Relaxed structures: amorphous SiO2/HfO2 with an oxide layer of 75% Ga and 25% Ac

Each slab has the added oxide between SiO2 below and HfO2 above. Learned potentials melted, quenched and relaxed it. DFT then relaxed only its middle, for up to 12 steps.

A slab (Ac2Ga6Hf24O108Si24), relaxed in r2SCAN:
164
Lattice="10.5 0 0 0 10.5 0 0 0 29" pbc="T T F"
O 4.816 9.271 5.247
O 5.303 1.534 5.374
O 2.946 6.941 5.471
O 7.318 10.379 5.459
O 1.127 8.597 5.561
O 5.71 4.229 5.675
Si 5.718 0.02 5.821
O 1.994 0.681 5.891
O 0.053 6.23 6.038
O 5.503 6.865 5.955
Si 4.252 7.87 5.963
O 3.381 3.003 6.222
O 7.854 5.862 6.173
Si 1.434 7.113 6.156
O 9.991 10.393 6.165
O 0.699 2.908 6.331
Si 5.011 2.874 6.256
O 8.59 2.023 6.448
Si 1.025 9.971 6.39
Si 8.499 0.38 6.471
Si 6.28 5.552 6.462
Si 2.096 2.129 6.647
Si 9.253 5.872 7.006
Si 9.8 2.844 7.178
O 5.594 0.103 7.444
O 3.852 8.416 7.43
O 9.397 4.352 7.544
O 5.571 2.79 7.8
O 1.685 7.072 7.776
O 1.512 9.627 7.92
O 8.112 10.235 7.914
O 6.005 5.307 8.063
O 2.183 1.842 8.251
O 9.069 6.907 8.269
Si 2.499 8.381 8.312
O 10.091 1.973 8.515
Si 6.66 10.375 8.626
Si 5.738 3.947 8.939
O 4.077 3.876 9.274
O 1.613 4.203 9.334
O 6.315 8.944 9.301
Si 2.719 2.979 9.357
O 6.713 0.925 9.835
Si 9.133 6.717 9.89
O 2.953 8.346 9.879
Si 9.722 2.172 10.084
O 8.364 3.072 10.079
O 9.697 5.224 10.079
O 7.664 7.015 10.448
O 6.16 3.967 10.482
Si 0.604 4.583 10.529
O 2.674 2.08 10.677
Si 6.702 8.3 10.736
O 9.268 0.77 10.771
O 10.054 7.578 10.901
O 0.191 3.068 11.044
Si 7.683 0.577 11.134
Si 7.379 3.305 11.323
O 1.294 5.729 11.482
O 5.503 7.676 11.533
Si 3.014 8.66 11.51
O 7.422 9.554 11.575
O 1.417 8.74 11.891
O 3.755 10.049 11.903
Ga 3.573 1.306 11.97
Si 0.73 7.25 11.983
O 7.234 1.855 12.064
O 7.537 4.494 12.41
O 3.293 7.453 12.598
Ac 4.942 5.724 12.654
O 4.39 2.688 12.771
O 9.88 4.463 13.529
O 0.626 6.961 13.594
Si 8.332 4.475 13.872
O 2.609 4.606 14.118
Ga 0.835 5.185 14.247
O 2.538 1.344 14.435
O 7.964 3.011 14.454
Hf 3.669 2.994 14.563
O 7.616 5.634 14.741
O 5.855 1.339 14.907
O 5.471 3.91 15.019
O 4.8 6.776 14.954
Ac 2.54 7.856 15.067
Si 6.614 2.741 15.276
O 0.725 5.391 16.055
Hf 6.33 6.479 16.077
O 7.368 8.149 16.159
O 0.953 9.605 16.155
O 3.798 9.812 16.199
Hf 1.981 0.818 16.268
Ga 5.089 0.634 16.363
O 3.865 2.16 16.68
O 7.066 2.681 16.806
O 0.94 2.412 16.872
Hf 0.634 4.22 17.592
O 5.958 5.146 17.78
O 5.54 7.706 17.811
O 9.467 7.712 17.849
O 2.401 7.8 17.763
O 2.572 4.941 17.916
O 9.164 4.913 17.934
Hf 7.69 8.888 17.924
O 5.857 10.38 17.878
O 9.273 10.211 18.014
Hf 0.503 9.047 18.135
O 2.303 10.411 18.177
Hf 4.018 9.014 18.284
Hf 4.082 3.568 18.389
Hf 7.6 3.621 18.457
O 8.96 2.44 19.122
O 5.774 2.603 19.135
O 2.751 2.549 19.264
Hf 2.337 6.403 19.42
Hf 9.365 6.38 19.401
Hf 5.788 6.414 19.463
O 7.546 7.538 19.461
Ga 5.874 0.831 19.636
Ga 9.233 0.75 19.61
Ga 2.299 0.89 19.73
O 0.606 5.057 19.707
O 0.659 7.597 19.662
O 4.018 7.594 19.787
O 4.171 5.006 19.923
O 4.16 10.401 19.913
O 7.503 10.389 19.932
O 0.521 10.472 19.915
O 7.506 5.05 19.981
O 2.321 0.978 21.595
O 5.817 0.975 21.596
O 9.321 0.973 21.601
O 2.323 6.228 21.603
O 5.819 6.224 21.606
O 9.318 6.224 21.605
O 2.316 3.701 21.797
O 5.817 3.7 21.797
O 9.322 3.697 21.796
O 5.82 8.947 21.796
O 9.318 8.948 21.792
O 2.317 8.952 21.8
Hf 0.569 4.812 22.09
Hf 4.067 4.814 22.09
Hf 7.571 4.814 22.088
Hf 0.567 10.064 22.082
Hf 4.07 10.062 22.083
Hf 7.568 10.063 22.082
Hf 2.318 2.225 23.182
Hf 5.817 2.227 23.18
Hf 9.319 2.228 23.183
Hf 2.318 7.478 23.187
Hf 5.819 7.476 23.187
Hf 9.319 7.48 23.184
O 0.576 0.932 23.555
O 4.07 0.932 23.555
O 7.561 0.935 23.552
O 0.567 3.372 23.615
O 4.064 3.372 23.611
O 7.57 3.374 23.608
O 0.575 6.184 23.559
O 4.069 6.181 23.565
O 7.57 6.184 23.561
O 0.564 8.625 23.609
O 4.07 8.622 23.608
O 7.569 8.625 23.608

A slab (Ac2Ga6Hf24O108Si24), relaxed in r2SCAN:
164
Lattice="10.5 0 0 0 10.5 0 0 0 29" pbc="T T F"
O 3.835 1.949 5.346
O 5.42 7.312 5.344
O 4.566 9.791 5.428
O 7.179 9.641 5.506
O 4.214 4.76 5.593
O 2.009 0.063 5.779
O 0.617 8.298 5.836
O 9.753 10.49 5.837
O 2.869 7.014 5.883
Si 5.799 8.831 5.91
Si 3.579 0.453 5.989
O 0.619 5.64 5.972
Si 4.319 6.324 6.088
O 7.817 1.751 6.195
Si 3.627 3.347 6.191
Si 8.202 0.136 6.318
Si 0.658 9.84 6.334
O 2.006 3.444 6.369
Si 1.352 7.005 6.432
O 9.778 3.491 6.479
Si 0.667 4.243 6.802
Si 8.435 2.931 7.179
O 5.976 8.555 7.503
O 3.978 0.544 7.567
O 4.425 3.103 7.587
O 7.401 4.099 7.703
O 4.625 6.351 7.69
O 0.725 9.852 7.943
O 8.092 10.269 7.912
O 1.272 7.04 8.065
Si 4.677 1.736 8.425
O 0.771 4.534 8.4
O 8.822 2.155 8.546
Si 5.634 7.336 8.517
O 6.238 1.427 8.749
Si 1.175 8.527 8.828
Si 7.788 0.97 8.961
O 6.863 6.361 8.966
Si 7.431 4.864 9.147
O 2.643 8.87 9.381
O 8.963 4.793 9.645
O 3.846 1.865 9.836
Si 0.045 4.497 9.838
O 4.97 7.901 9.856
O 0.077 8.327 9.987
O 6.501 4.13 10.254
O 8.104 0.805 10.52
Si 3.76 8.691 10.529
O 0.59 5.84 10.638
O 0.538 3.346 10.818
O 1.863 0.454 11.097
Si 3.417 0.99 11.127
Si 10.261 7.165 11.059
O 4.289 10.114 11.105
O 8.697 6.983 11.308
O 7.479 9.233 11.729
Si 6.041 3.871 11.773
O 3.037 7.89 11.755
Si 8.37 0.055 11.928
O 9.976 10.161 11.961
O 6.068 2.312 12.11
O 6.123 7.111 12.146
O 4.632 4.632 12.216
Si 7.582 7.731 12.266
Si 0.913 0.201 12.375
O 3.468 1.854 12.514
O 0.458 7.529 12.488
Ac 1.733 4.047 12.669
O 7.033 4.639 12.904
Si 1.953 7.963 12.946
O 0.809 1.612 13.162
O 10.022 5.143 13.325
Ga 5.466 5.931 13.306
O 8.072 0.714 13.351
O 1.651 9.544 13.406
Ga 5.013 2 13.553
O 8.155 7.689 13.781
Ga 8.49 4.263 13.896
O 2.373 6.87 14.044
Ga 9.577 6.718 14.327
O 5.244 0.593 14.737
Ga 0.024 1.855 14.752
O 5.215 3.326 14.801
O 8.867 2.76 14.924
O 5.075 6.536 14.912
O 0.917 3.41 15.233
O 0.05 7.803 15.367
O 8.71 5.365 15.496
O 10.318 0.291 15.636
Ga 3.419 6.547 15.558
Ac 7.715 0.449 15.651
O 2.957 10.155 15.848
Hf 1.12 9.283 15.906
Si 4.411 0.249 16.097
Hf 9.994 4.131 16.386
O 3.267 4.858 16.381
Hf 5.145 3.633 16.704
O 2.58 7.727 16.747
O 5.561 9.887 16.912
O 4.153 1.622 17.003
O 6.743 2.498 17.337
O 5.906 5.319 17.422
O 9.44 2.666 17.611
O 0.504 5.39 17.64
O 1.791 2.705 17.975
O 0.786 9.348 17.95
Hf 2.479 4.769 18.207
O 7.986 9.675 18.155
Hf 2.61 8.348 18.618
O 4.073 3.596 18.755
Hf 3.277 1.654 18.859
O 3.58 6.439 18.87
Hf 6.07 9.637 18.878
O 3.831 10.009 18.901
Hf 7.673 2.578 19.076
Hf 5.525 5.848 19.234
Hf 9.664 9.49 19.244
Hf 0.191 2.501 19.301
O 9.134 7.575 19.429
Hf 10.128 5.904 19.48
O 9.267 1.045 19.559
O 9.206 4.097 19.578
O 6.219 7.72 19.589
O 6.515 0.894 19.732
O 1.582 0.966 19.799
O 6.611 4.189 19.818
O 1.284 7.512 19.805
O 1.289 4.347 19.87
O 0.032 2.471 21.445
O 5.278 2.486 21.444
O 0.036 5.974 21.447
O 5.281 5.976 21.445
O 0.029 9.479 21.44
O 5.28 9.474 21.437
O 2.557 2.481 21.644
O 7.806 2.48 21.639
O 2.559 5.978 21.64
O 7.811 5.974 21.634
O 2.557 9.479 21.632
O 7.803 9.476 21.643
Hf 1.441 0.728 21.926
Hf 6.694 0.728 21.926
Hf 1.444 4.229 21.931
Hf 6.69 4.229 21.929
Hf 1.444 7.729 21.924
Hf 6.693 7.723 21.925
Hf 4.027 2.48 23.03
Hf 9.278 2.475 23.028
Hf 4.029 5.979 23.03
Hf 9.277 5.974 23.027
Hf 4.027 9.478 23.02
Hf 9.28 9.475 23.025
O 0.071 0.723 23.399
O 5.32 0.73 23.392
O 0.07 4.224 23.401
O 5.321 4.231 23.404
O 0.071 7.731 23.394
O 5.321 7.729 23.397
O 2.88 0.727 23.451
O 8.131 0.729 23.453
O 2.88 4.232 23.461
O 8.129 4.229 23.456
O 2.88 7.732 23.451
O 8.131 7.721 23.453

A slab (Ac2Ga6Hf24O108Si24), relaxed in r2SCAN:
164
Lattice="10.5 0 0 0 10.5 0 0 0 29" pbc="T T F"
O 3.696 0.195 5.281
O 1.957 2.213 5.319
O 0.95 10.071 5.368
O 6.264 9.827 5.481
Si 2.177 0.62 5.741
O 6.562 4.452 5.749
O 9.173 5.46 5.745
O 7.103 7.134 5.654
O 8.821 9.131 5.664
O 1.336 4.87 5.835
O 0.394 7.495 5.996
Si 5.102 0.3 6.137
O 3.919 3.954 6.093
Si 7.304 8.705 6.109
Si 2.313 3.588 6.185
Si 7.601 5.665 6.191
Si 10.387 9.056 6.152
O 5.554 1.892 6.257
Si 0.138 5.901 6.346
Si 5.445 3.518 6.551
O 2.238 0.575 7.349
O 4.855 10.169 7.622
O 2.057 3.175 7.732
O 6.982 8.707 7.722
O 10.259 9.547 7.695
O 7.612 5.646 7.814
O 0.058 5.784 7.96
O 5.776 3.847 8.141
Si 1.889 1.726 8.417
O 4.657 7.613 8.527
Si 5.565 8.991 8.487
O 0.335 1.472 8.813
Si 6.919 4.729 8.945
Si 10.296 10.442 9.023
O 2.04 7.028 9.086
Si 0.787 6.015 9.397
O 2.884 1.415 9.631
Si 3.599 6.956 9.575
O 7.892 3.686 9.698
O 8.848 0.021 9.76
O 3.858 5.352 9.87
O 5.687 9.641 9.947
O 6.465 5.841 10.03
O 1.408 4.66 10.085
O 0.786 9.731 10.162
O 6.275 1.805 10.431
O 10.26 6.592 10.541
Si 2.811 4.635 10.919
Si 5.83 0.348 11.007
Si 7.333 2.894 11.021
O 3.727 7.736 10.997
Si 3.094 1.539 11.223
Si 8.586 0.397 11.32
O 3.167 3.142 11.433
O 8.628 2.021 11.527
Si 6.685 5.691 11.624
O 4.378 0.658 11.681
Si 0.89 10.021 11.758
O 7.167 10.328 11.823
O 6.692 4.091 11.903
O 1.788 0.885 11.991
Si 9.679 5.967 11.958
O 8.073 6.372 12.081
O 10.001 4.43 12.188
O 2.826 5.631 12.208
O 9.87 10.465 12.222
O 5.461 6.373 12.396
Si 3.867 6.891 12.398
O 1.331 8.816 12.747
O 10.306 6.752 13.347
O 6.636 2.099 13.376
Ac 10.34 2.57 13.695
O 3.785 7.656 13.739
Si 0.605 8.071 14.027
O 3.629 3.471 14.145
Ga 5.391 3.153 14.229
O 10.024 9.072 14.611
O 6.622 9.632 14.592
Ga 6.854 0.861 14.72
O 5.969 4.832 14.792
O 8.931 4.111 14.871
O 1.089 4.239 14.933
Ac 5.917 7.545 14.904
Hf 10.194 5.602 15.241
O 1.214 7.225 15.307
O 1.022 1.167 15.524
O 8.615 1.205 15.459
Ga 10.067 0.036 15.598
O 5.431 1.796 15.635
Ga 2.792 4.028 15.602
Ga 7.416 4.655 15.812
O 8.313 6.459 15.751
O 2.856 5.283 17.04
O 3.073 2.779 17.07
O 7.304 3.327 17.111
O 10.377 5.482 17.263
O 3.23 0.236 17.415
O 10.093 0.168 17.442
O 6.625 8.199 17.421
O 6.722 0.613 17.543
Hf 4.824 1.533 17.489
O 10.256 2.749 17.452
O 6.531 5.743 17.504
O 3.546 7.78 17.525
O 10.203 7.962 17.506
Hf 1.453 1.534 17.564
Hf 1.589 6.947 17.573
Hf 8.495 1.721 17.715
Hf 8.39 7.031 17.76
Ga 5.175 7.056 18.211
O 5.016 3.159 18.738
Hf 3.193 4.264 18.817
Hf 10.286 4.191 18.91
Hf 6.755 4.274 18.91
O 1.576 8.379 19.048
Hf 3.332 9.432 18.964
Hf 10.254 9.408 19
Hf 6.736 9.656 18.958
O 1.562 3.107 19.102
O 8.42 8.448 19.227
O 1.409 0.396 19.323
O 8.482 3.13 19.267
O 1.536 5.694 19.282
O 8.522 5.669 19.279
O 4.941 0.441 19.362
O 8.51 0.453 19.397
O 4.849 5.63 19.384
O 5.082 8.448 19.445
O 3.232 4.535 21.035
O 6.733 4.534 21.032
O 10.229 4.533 21.034
O 3.224 9.784 21.035
O 6.729 9.784 21.035
O 10.227 9.784 21.036
O 3.233 1.812 21.235
O 6.734 1.813 21.232
O 10.232 1.812 21.233
O 3.232 7.063 21.229
O 6.73 7.062 21.227
O 10.232 7.062 21.23
Hf 1.481 0.7 21.521
Hf 4.984 0.702 21.52
Hf 8.482 0.7 21.521
Hf 1.482 5.951 21.517
Hf 4.981 5.95 21.515
Hf 8.481 5.95 21.514
Hf 3.233 3.286 22.622
Hf 6.734 3.289 22.619
Hf 10.232 3.286 22.621
Hf 3.23 8.537 22.62
Hf 6.73 8.535 22.619
Hf 10.23 8.536 22.62
O 1.481 2.14 23.049
O 4.985 2.142 23.046
O 8.482 2.143 23.046
O 1.482 4.581 22.99
O 4.984 4.582 22.989
O 8.481 4.585 22.992
O 1.48 7.391 23.042
O 4.981 7.39 23.043
O 8.479 7.392 23.039
O 1.479 9.832 22.994
O 4.978 9.833 22.991
O 8.48 9.833 22.996

A slab (Ac2Ga6Hf24O108Si24), relaxed in r2SCAN:
164
Lattice="10.5 0 0 0 10.5 0 0 0 29" pbc="T T F"
O 8.274 3.358 5.299
O 6.327 1.685 5.38
O 5.627 4.313 5.614
O 10.084 5.055 5.708
O 4.597 10.316 5.74
O 1.891 0.118 5.839
Si 6.782 3.162 5.871
O 0.167 2.249 6.013
O 9.786 10.264 6.14
Si 9.652 3.538 6.155
O 1.067 7.062 6.161
O 9.02 7.674 6.181
O 7.184 9.766 6.243
Si 5.993 0.391 6.308
O 3.271 8.268 6.38
Si 0.534 0.724 6.543
O 3.303 5.57 6.456
Si 10.114 6.482 6.519
Si 3.222 9.884 6.461
Si 8.67 9.215 6.671
Si 4.653 4.762 6.88
Si 2.508 6.942 6.873
O 6.888 3.154 7.499
O 4.352 3.371 7.717
O 9.363 3.619 7.738
O 5.704 0.952 7.832
O 5.41 5.811 7.846
O 3.261 10.345 8.013
O 9.987 6.098 8.111
O 0.81 0.624 8.172
Si 5.638 2.513 8.305
O 8.748 9.251 8.293
O 2.224 7.022 8.465
Si 9.175 4.836 8.777
O 6.569 7.898 8.79
O 7.698 5.417 9.041
Si 6.348 6.304 9.046
Si 2.168 0.381 9.062
Si 7.903 8.596 9.49
O 2.587 1.887 9.623
O 6.008 2.82 9.829
O 2.637 4.669 9.859
Si 2.293 6.282 9.914
O 9.63 4.767 10.299
O 8.811 7.506 10.333
O 7.304 9.753 10.445
O 1.859 9.945 10.38
Si 2.557 3.192 10.621
O 5.813 6.031 10.565
O 0.861 6.639 10.558
O 3.273 7.127 10.825
Si 9.863 6.37 10.886
O 5.119 0.552 11.399
Ac 7.206 4.132 11.406
O 1.26 3.301 11.537
O 3.88 2.989 11.604
Si 6.215 9.887 11.626
Ga 4.692 6.901 11.811
Si 1.274 10.004 11.935
O 0.177 0.658 12.019
O 5.533 8.509 12.068
Si 4.762 1.851 12.34
O 8.79 2.576 12.437
O 9.53 5.948 12.374
O 0.537 8.651 12.538
Ga 0.134 2.367 12.558
O 6.201 2.474 12.817
O 7.053 10.188 13.021
O 2.468 10.251 13.009
O 7.463 7.148 13.235
Ga 7.678 1.391 13.273
O 4.474 6.476 13.589
Si 8.796 6.418 13.74
O 4.154 1.422 13.761
Hf 6.168 8.36 14.234
Si 0.422 8.481 14.187
Si 3.426 0.051 14.291
O 0.26 2.9 14.352
O 1.632 5.174 14.427
O 8.477 5.027 14.468
O 4.493 9.362 14.5
Ga 2.842 6.53 14.588
O 9.821 7.325 14.569
O 1.87 8.057 14.765
O 10.317 9.8 14.887
O 8.312 1.423 14.98
Si 1.231 3.882 15.287
Hf 8.804 3.379 15.492
O 6.348 6.876 15.647
O 2.839 0.501 15.724
O 7.269 9.204 15.749
Ga 8.798 10.249 15.744
O 6.722 3.656 15.886
O 2.555 3.344 16.041
Hf 5.422 5.17 16.188
O 3.7 6.348 16.25
O 0.069 3.974 16.507
Hf 3.324 1.799 17.117
O 5.219 1.01 17.319
O 8.463 2.801 17.396
Hf 6.798 7.798 17.425
O 9.214 0.219 17.461
O 4.754 3.649 17.511
O 1.236 6.744 17.617
O 4.982 8.712 17.608
O 8.756 8.129 17.749
O 1.559 9.247 17.696
Hf 6.535 2.447 17.838
Hf 3.1 7.722 17.812
O 6.144 5.896 17.927
Ga 0.084 8.072 17.919
O 1.468 1.685 17.991
Hf 10.067 2.017 18.321
Ac 1.489 4.726 18.847
O 3.556 6.208 18.996
O 6.995 0.715 19.064
O 3.474 0.797 19.056
Hf 5.156 10.159 19.086
Hf 8.597 9.837 19.236
Hf 4.916 4.74 19.336
Hf 1.679 10.389 19.335
O 6.812 8.668 19.483
O 6.504 3.423 19.554
O 3.273 8.836 19.623
O 10.218 0.643 19.711
O 10.238 3.379 19.68
O 3.395 3.525 19.708
O 10.351 8.641 19.685
O 1.552 4.648 21.335
O 5.053 4.652 21.336
O 8.545 4.652 21.337
O 1.552 9.897 21.33
O 5.053 9.9 21.331
O 8.543 9.901 21.331
O 1.555 2.122 21.526
O 5.057 2.124 21.531
O 8.555 2.125 21.529
O 1.554 7.371 21.527
O 5.055 7.373 21.532
O 8.553 7.374 21.529
Hf 3.305 3.237 21.817
Hf 6.805 3.242 21.82
Hf 10.305 3.237 21.817
Hf 3.306 8.486 21.814
Hf 6.804 8.491 21.817
Hf 10.305 8.485 21.813
Hf 1.555 0.649 22.913
Hf 5.056 0.651 22.917
Hf 8.554 0.652 22.915
Hf 1.555 5.9 22.917
Hf 5.056 5.901 22.921
Hf 8.553 5.902 22.92
O 3.304 1.796 23.343
O 6.806 1.799 23.343
O 10.306 1.797 23.342
O 3.305 4.606 23.29
O 6.802 4.608 23.299
O 10.303 4.606 23.288
O 3.304 7.048 23.345
O 6.806 7.05 23.346
O 10.305 7.048 23.343
O 3.304 9.855 23.285
O 6.803 9.857 23.293
O 10.302 9.856 23.283

A slab (Ac2Ga6Hf24O108Si24), relaxed in r2SCAN:
164
Lattice="10.5 0 0 0 10.5 0 0 0 29" pbc="T T F"
O 10.432 10.447 5.07
O 2.629 0.649 5.171
O 0.204 5.222 5.168
O 7.85 9.579 5.194
O 0.784 2.546 5.349
O 2.8 4.302 5.288
O 5.471 4.987 5.4
O 8.093 5.905 5.359
O 9.876 7.841 5.522
O 6.049 7.687 5.553
O 5.212 10.276 5.567
Si 1.084 0.961 5.652
Si 1.238 4.073 5.749
Si 9.383 9.387 5.763
O 4.524 2.376 5.883
Si 6.55 6.152 5.866
Si 9.622 6.257 5.869
Si 4.026 0.804 6.04
Si 4.257 4.004 5.983
Si 6.425 9.243 5.951
O 1.032 0.646 7.24
O 1.184 4.244 7.361
O 9.28 9.691 7.369
O 4.113 4.438 7.541
O 6.723 6.075 7.461
O 9.85 6.064 7.487
O 3.598 0.367 7.573
O 6.734 9.429 7.553
Si 8.024 10.09 8.317
Si 2.177 0.593 8.362
O 7.815 1.216 8.407
Si 0.467 5.274 8.381
O 5.628 2.714 8.687
Si 4.745 4.04 8.964
O 1.503 6.364 9.019
Si 6.497 6.393 8.982
O 5.461 7.629 9.037
O 2.016 1.898 9.324
Si 7.048 2.288 9.339
O 7.995 3.579 9.475
O 2.016 9.918 9.486
O 5.668 5.153 9.647
O 10.342 4.513 9.661
O 7.846 6.674 9.769
O 7.877 9.498 9.814
O 3.608 3.712 10.032
Si 1.904 6.867 10.512
Si 4.887 7.997 10.479
O 4.895 9.622 10.509
O 10.13 10.258 10.548
Si 2.795 2.465 10.63
Si 9.106 4.031 10.561
O 3.442 7.3 10.606
Si 1.126 9.725 10.825
O 6.793 1.729 10.851
O 1.05 8.141 11.034
Si 8.789 9.602 11.12
O 3.715 1.305 11.277
O 1.531 5.721 11.57
Ga 7.674 6.792 11.595
O 9.383 2.889 11.687
O 8.463 5.094 11.699
O 5.851 7.399 11.674
O 1.925 3.12 11.836
Si 4.412 10.453 11.801
O 8.909 8.202 11.934
O 1.502 0.047 12.198
Si 6.99 1.12 12.322
O 8.154 10.494 12.331
Si 2.32 4.614 12.437
O 3.869 4.879 12.493
O 3.664 9.325 12.666
O 5.619 0.432 12.777
Ga 8.375 3.712 13.049
O 7.311 2.164 13.521
O 7.572 6.881 13.626
Si 0.951 0.127 13.726
Ac 5.051 6.271 13.833
O 1.623 4.646 13.931
O 6.89 4.534 14.019
O 10.496 9.369 13.964
O 0.221 1.497 14.054
Hf 8.825 8.347 14.112
Ga 0.55 3.23 14.33
Ga 3.449 9.094 14.416
O 9.435 4.07 14.563
O 2.921 7.375 14.663
Ga 6.206 2.991 14.911
O 2.144 10.395 14.949
O 4.498 3.688 14.954
O 9.618 6.925 15.243
O 4.888 9.508 15.404
Hf 8.094 5.491 15.47
O 7.987 9.49 15.619
O 1.492 3.003 15.952
O 5.824 1.586 16.11
Ac 1.401 6.492 16.135
O 6.577 6.668 16.107
Ga 3.386 3.149 16.185
O 7.187 3.763 16.437
Hf 6.204 10.173 16.601
O 0.491 8.899 16.828
Hf 2.04 10.09 17.071
Hf 9.272 9.923 17.196
O 2.954 8.338 17.289
O 3.106 1.578 17.374
O 3.013 4.555 17.396
O 8.034 0.933 17.468
O 8.56 5.768 17.548
O 0.426 0.802 17.777
Hf 6.794 2.465 17.87
Hf 1.154 2.675 17.859
Hf 6.963 7.157 17.986
O 5.598 8.727 17.969
O 0.093 4.212 18.262
O 8.271 8.725 18.292
O 5.664 0.681 18.525
O 5.091 6.389 18.667
O 5.01 3.191 18.852
Hf 3.913 8.152 18.991
O 8.029 3.215 19.234
Hf 3.885 4.917 19.172
O 2.877 10.114 19.201
Hf 4.032 1.407 19.263
Hf 9.011 4.849 19.285
O 2.576 6.551 19.426
O 2.397 2.941 19.489
O 7.702 6.444 19.796
O 5.344 8.567 20.805
O 0.16 4.924 20.95
O 5.348 5.107 21.017
O 0.372 1.226 21.168
O 5.581 1.355 21.214
O 2.846 4.859 21.216
O 0.345 8.281 21.168
O 2.769 8.321 21.157
O 2.786 1.203 21.302
Hf 1.946 3.067 21.444
Hf 6.773 10.016 21.45
O 8.041 4.56 21.506
Hf 1.739 6.521 21.462
Hf 1.658 10.017 21.526
Hf 6.982 6.386 21.633
O 8.017 8.412 21.677
O 8.092 0.927 22.102
Hf 6.893 2.865 22.592
Hf 4.256 8.294 22.571
Hf 9.62 4.745 22.69
Hf 4.376 4.995 22.725
Hf 9.678 8.087 22.728
Hf 4.308 1.108 22.824
Hf 9.853 1.408 22.823
O 3.532 3.072 22.894
O 0.617 3.071 22.969
O 0.426 6.497 23.032
O 5.605 6.824 23.007
O 5.551 9.831 23.02
O 3.113 6.612 23.06
O 3.002 9.954 23.133
O 8.486 6.437 23.151
O 0.024 9.982 23.176
O 8.704 3.017 23.532
O 6.064 4.35 23.511
O 5.834 1.798 23.831

A slab (Ac2Ga6Hf24O108Si24), relaxed in r2SCAN:
164
Lattice="10.5 0 0 0 10.5 0 0 0 29" pbc="T T F"
O 8.019 7.15 5.239
O 6.321 9.27 5.345
O 5.318 6.712 5.491
O 4.869 4.063 5.632
O 8.17 0.663 5.695
Si 6.573 7.713 5.817
O 5.598 1.404 5.867
O 0.346 6.641 5.886
O 3.066 2.214 6.045
Si 6.651 0.181 6.131
O 2.818 5.676 6.138
Si 4.449 5.534 6.232
O 0.367 1.914 6.283
Si 9.285 6.987 6.278
Si 4.62 2.615 6.364
O 8.524 3.012 6.464
Si 9.27 1.555 6.56
O 1.88 10.378 6.61
Si 1.857 1.486 6.842
Si 1.638 6.504 6.888
O 9.398 8.479 6.93
O 8.886 5.684 7.16
O 2.342 7.92 7.208
O 6.735 7.722 7.437
Si 8.494 4.187 7.576
O 6.513 10.289 7.729
O 4.791 5.529 7.827
Si 1.972 9.331 7.843
O 9.37 0.597 7.883
O 4.869 2.918 7.966
Si 9.541 9.507 8.186
O 7.057 4.287 8.277
O 2.27 1.735 8.43
O 1.124 5.967 8.355
Si 6.81 8.898 8.547
O 9.59 3.572 8.604
Si 5.484 4.293 8.621
O 0.569 9.319 8.679
O 3.149 9.835 8.835
O 8.32 9.066 9.172
Si 2.962 0.779 9.545
O 5.796 8.597 9.752
Si 0.895 6.198 9.977
O 4.387 1.303 10.101
Si 9.638 3.706 10.226
O 5.473 4.312 10.229
O 10.485 7.391 10.488
O 0.237 4.823 10.574
O 2.375 6.394 10.679
O 2.034 0.526 10.845
O 8.125 4.028 10.783
O 10.053 2.349 10.946
Si 6.621 3.796 11.271
Si 5.634 8.647 11.362
Si 5.027 1.177 11.586
O 6.196 2.295 11.731
O 4.24 7.918 11.785
O 5.63 10.202 11.831
Si 3.185 6.707 12.025
O 6.902 7.94 12.066
O 9.672 0.177 12.276
Si 2.278 0.726 12.437
Si 10.135 1.681 12.418
O 3.937 5.353 12.471
O 6.484 4.773 12.589
Ac 10.229 8.47 12.555
O 3.79 1.346 12.652
O 1.224 1.87 12.919
Ga 7.059 6.67 13.315
O 2.176 7.063 13.295
O 1.981 9.89 13.268
Si 5.09 4.962 13.527
O 9.333 2.507 13.577
O 8.787 6.649 13.742
O 4.712 3.634 14.289
O 5.629 6.24 14.358
O 2.167 4.96 14.941
Si 2.041 6.555 14.896
Ga 10.099 3.002 15.111
O 9.86 9.857 15.088
Hf 3.059 3.174 15.325
O 0.525 7.104 15.27
O 8.857 4.388 15.67
Hf 9.171 6.381 15.725
Ac 1.812 9.798 15.705
O 3.677 1.139 15.849
O 6.841 1.864 15.814
O 1.17 2.44 15.804
O 3.016 7.412 15.874
Hf 8.415 0.228 15.979
O 6.616 9.814 16.028
O 7.612 7.377 16.167
Ga 5.424 0.727 16.274
O 9.217 2.08 16.564
Ga 7.642 3.27 16.65
O 3.755 3.562 17.054
Ga 6.301 8.087 17.151
O 4.68 8.972 17.527
O 9.418 6.178 17.84
O 9.139 10.453 17.823
O 5.25 6.41 17.85
O 1.56 8.457 17.905
O 1.77 0.571 17.953
Hf 3.431 7.347 18.046
O 5.195 1.029 18.113
O 7.038 4.132 18.13
O 1.838 5.934 18.076
Hf 10.466 1.763 18.255
Hf 3.379 1.997 18.31
Ga 0.367 7.075 18.587
O 1.514 2.967 18.739
O 6.961 8.689 18.868
O 9.346 3.134 19.071
Hf 5.411 4.952 19.228
Hf 8.76 4.938 19.395
Hf 5.243 9.959 19.42
Hf 1.707 9.737 19.535
O 3.91 3.51 19.577
Hf 2.088 4.654 19.585
Hf 8.597 9.664 19.58
O 10.346 8.505 19.705
O 3.469 8.663 19.658
O 3.656 6.01 19.895
O 7.048 0.442 20.046
O 0.002 0.627 19.96
O 3.467 0.678 19.979
O 0.146 5.693 20.02
O 7.043 5.819 20.044
O 1.803 4.707 21.644
O 5.299 4.708 21.647
O 8.808 4.711 21.646
O 1.798 9.958 21.639
O 5.308 9.959 21.64
O 8.803 9.96 21.639
O 1.807 1.986 21.827
O 5.302 1.987 21.832
O 8.804 1.986 21.832
O 1.804 7.232 21.837
O 5.303 7.234 21.834
O 8.802 7.235 21.835
Hf 0.055 0.867 22.119
Hf 3.553 0.869 22.118
Hf 7.053 0.869 22.12
Hf 0.053 6.116 22.129
Hf 3.553 6.115 22.129
Hf 7.052 6.119 22.126
Hf 1.806 3.451 23.225
Hf 5.302 3.451 23.227
Hf 8.806 3.451 23.226
Hf 1.803 8.702 23.224
Hf 5.304 8.703 23.223
Hf 8.803 8.706 23.224
O 0.057 2.302 23.646
O 7.053 2.305 23.648
O 0.058 4.744 23.603
O 3.549 4.742 23.603
O 7.053 4.745 23.597
O 0.052 9.996 23.594
O 3.551 9.992 23.586
O 7.055 9.998 23.595
O 3.553 2.299 23.652
O 0.051 7.554 23.652
O 3.555 7.552 23.655
O 7.052 7.555 23.652
